Relaxed structures from a DFT study of the 180° domain wall on (11-20) in R3c LiNb0.500Ta0.500O3

They can include metastable forms and reference structures, such as a clean host or a free molecule. Learned potentials proposed many of the starting structures, and made any amorphous part.

The alloy with the wall at one place (44 Li, 22 Nb, 132 O and 22 Ta atoms), relaxed in r2SCAN+rVV10:
220
Lattice="9.1997 2.9537 0 -9.1997 5.9074 0 4.5942 1.4819 28.1286" pbc="T T T"
O -1.536 2.261 0.306
O 3.053 4.877 0.34
O -6.144 5.214 0.303
O -1.539 7.837 0.35
O 3.15 2.04 0.64
O -1.45 4.996 0.639
Nb 1.81 0.605 1.275
Nb -2.801 3.564 1.265
Li 0.182 3.57 1.311
Ta 4.146 3.551 1.263
Li 7.099 3.596 1.307
Li -4.417 6.528 1.319
Ta -0.451 6.495 1.282
Li 2.51 6.543 1.3
O 5.453 4.991 1.939
O 0.853 7.944 1.94
O 5.436 2.286 2.215
O 0.835 5.235 2.218
O 0.865 1.93 2.263
O -3.734 4.884 2.256
O -1.43 3.394 2.836
O -6.03 6.345 2.833
O 3.161 3.765 2.933
O -1.436 6.716 2.933
O 7.761 3.51 3.184
O 3.153 6.463 3.182
Nb -0.52 2.071 3.836
Li 2.492 2.073 3.827
Li -2.125 5.032 3.827
Ta 1.824 4.994 3.848
Li 4.811 5.007 3.849
Li 0.199 7.965 3.842
Nb -5.121 5.016 3.851
Ta -2.791 7.958 3.851
O 0.873 3.492 4.502
O -3.73 6.448 4.498
O 0.879 0.78 4.742
O -3.725 3.736 4.737
O 5.488 3.398 4.842
O 0.877 6.345 4.849
O 3.173 4.881 5.407
O -1.426 7.835 5.402
O -1.425 2.269 5.487
O -6.026 5.21 5.484
O 3.18 2.021 5.731
O -1.432 4.974 5.741
Nb 1.768 0.602 6.401
Ta -2.807 3.549 6.39
Li 0.186 3.542 6.391
Nb 4.09 3.533 6.399
Li 7.05 3.545 6.39
Li -4.423 6.507 6.397
Ta -0.488 6.495 6.379
Li 2.5 6.5 6.403
O 5.48 4.981 7.051
O 0.868 7.932 7.055
O 5.478 2.266 7.315
O 0.865 5.218 7.31
O 0.875 1.934 7.376
O -3.73 4.879 7.387
O -1.425 3.403 7.957
O 3.178 3.738 8.04
O -6.027 6.357 7.951
O -1.424 6.703 8.04
O 7.772 3.502 8.296
O 3.172 6.452 8.291
Ta -5.107 5.027 8.942
Li 4.776 5.014 8.936
Nb -0.529 2.07 8.96
Li 2.483 2.064 8.954
Li -2.102 5.029 8.955
Nb 1.782 5.026 8.959
Ta -2.787 7.958 8.957
Li 0.192 7.98 8.96
O 0.878 3.504 9.609
O -3.728 6.442 9.606
O 10.082 3.745 9.853
O 0.87 6.356 9.949
O 5.475 6.69 9.856
O 5.478 3.394 9.957
O 3.178 4.885 10.515
O -1.424 7.825 10.514
O 7.774 5.21 10.598
O 3.174 8.168 10.592
O 3.179 2.027 10.846
O -1.423 4.972 10.851
Ta 4.101 3.547 11.489
Li 7.092 3.54 11.505
Nb 10.983 3.548 11.509
Li 0.176 3.554 11.519
Li -4.458 6.502 11.502
Ta -0.497 6.488 11.524
Li 2.499 6.506 11.502
Nb 6.374 6.511 11.506
O 5.474 4.982 12.166
O 0.858 7.936 12.165
O 5.467 2.273 12.428
O 0.866 5.236 12.422
O 0.877 1.93 12.488
O -3.728 4.888 12.495
O -1.419 3.398 13.062
O -6.017 6.35 13.059
O 3.166 3.75 13.152
O -1.441 6.693 13.165
O 7.769 3.503 13.403
O 3.163 6.455 13.399
Li 2.474 2.049 14.062
Nb 6.383 2.053 14.066
Li -2.112 5.005 14.062
Ta 1.821 5.005 14.072
Li 4.808 5.04 14.072
Nb 8.682 5.015 14.061
Li 0.196 7.992 14.085
Ta 4.097 7.963 14.066
O 0.859 3.511 14.717
O -3.749 6.467 14.728
O 10.068 3.761 14.972
O 5.465 6.723 14.964
O 5.466 3.402 15.072
O 0.866 6.347 15.075
O 3.157 4.893 15.629
O -1.435 7.849 15.638
O 7.731 5.242 15.692
O 3.139 8.187 15.692
O 3.153 2.042 15.956
O -1.459 4.991 15.963
Ta 4.129 3.546 16.619
Li 0.194 3.593 16.584
Li 7.119 3.575 16.59
Nb 11.017 3.555 16.635
Li -4.45 6.54 16.616
Nb -0.486 6.505 16.605
Li 2.499 6.533 16.586
Ta 6.42 6.52 16.645
O 5.432 5.002 17.261
O 0.84 7.962 17.268
O 5.342 2.27 17.596
O 9.943 4.899 17.557
O 0.739 5.217 17.605
O 5.341 7.842 17.56
O 3.059 3.718 18.236
O 7.653 6.333 18.206
O -1.54 6.674 18.236
O 3.065 9.29 18.201
O 7.569 3.601 18.536
O 2.957 6.554 18.54
Li 3.615 2.061 19.204
Li -0.985 5.018 19.197
Ta 1.973 5.042 19.158
Li 5.903 5.019 19.218
Nb 8.894 5.045 19.176
Ta -2.623 7.999 19.172
Li 1.317 7.973 19.214
Nb 4.287 8.001 19.199
O 0.66 3.601 19.843
O -3.928 6.555 19.839
O 5.273 3.352 20.114
O 0.671 6.306 20.121
O 9.854 3.711 20.169
O 5.242 6.66 20.162
O 7.544 5.192 20.735
O 2.941 8.157 20.737
O 2.95 4.833 20.828
O -1.644 7.795 20.828
O 2.955 2.131 21.079
O -1.654 5.078 21.072
Li 1.321 3.589 21.743
Ta 4.287 3.6 21.745
Li 8.198 3.566 21.731
Li -3.258 6.542 21.746
Li 3.623 6.518 21.727
Nb 6.634 6.529 21.736
Ta 2.002 9.498 21.742
Nb -0.292 6.553 21.753
O 5.242 5.098 22.399
O 0.652 8.049 22.405
O 9.841 4.847 22.643
O 5.238 7.814 22.642
O 5.229 2.24 22.738
O 0.63 5.192 22.738
O 2.929 3.715 23.29
O -1.676 6.67 23.291
O 7.54 6.338 23.381
O 2.937 9.282 23.39
O 7.545 3.621 23.623
O 2.945 6.571 23.63
Li 3.617 2.104 24.282
Ta 6.584 2.124 24.272
Li 5.923 5.041 24.295
Nb 8.921 5.046 24.312
Li -0.993 5.07 24.292
Ta 1.993 5.072 24.282
Li 1.342 7.996 24.318
Nb 4.327 8.014 24.279
O 0.658 3.602 24.946
O -3.95 6.559 24.952
O 5.253 3.358 25.201
O 0.656 6.308 25.202
O 9.847 3.721 25.297
O 5.245 6.679 25.299
O 2.973 4.83 25.916
O 7.553 5.187 25.857
O -1.633 7.79 25.911
O 2.942 8.138 25.871
O 12.163 5.08 26.189
O 7.556 8.033 26.183
Li 1.31 3.524 26.825
Li 8.204 3.545 26.814
Li -3.265 6.487 26.825
Li 3.594 6.499 26.814
Ta 4.266 3.574 26.865
Nb -0.335 6.539 26.858
Ta 6.582 6.525 26.851
Nb 2.016 9.47 26.863
O 5.272 5.078 27.489
O 0.665 8.028 27.491
O 5.36 2.235 27.783
O 9.962 4.856 27.828
O 0.758 5.182 27.778
O 5.365 7.81 27.828
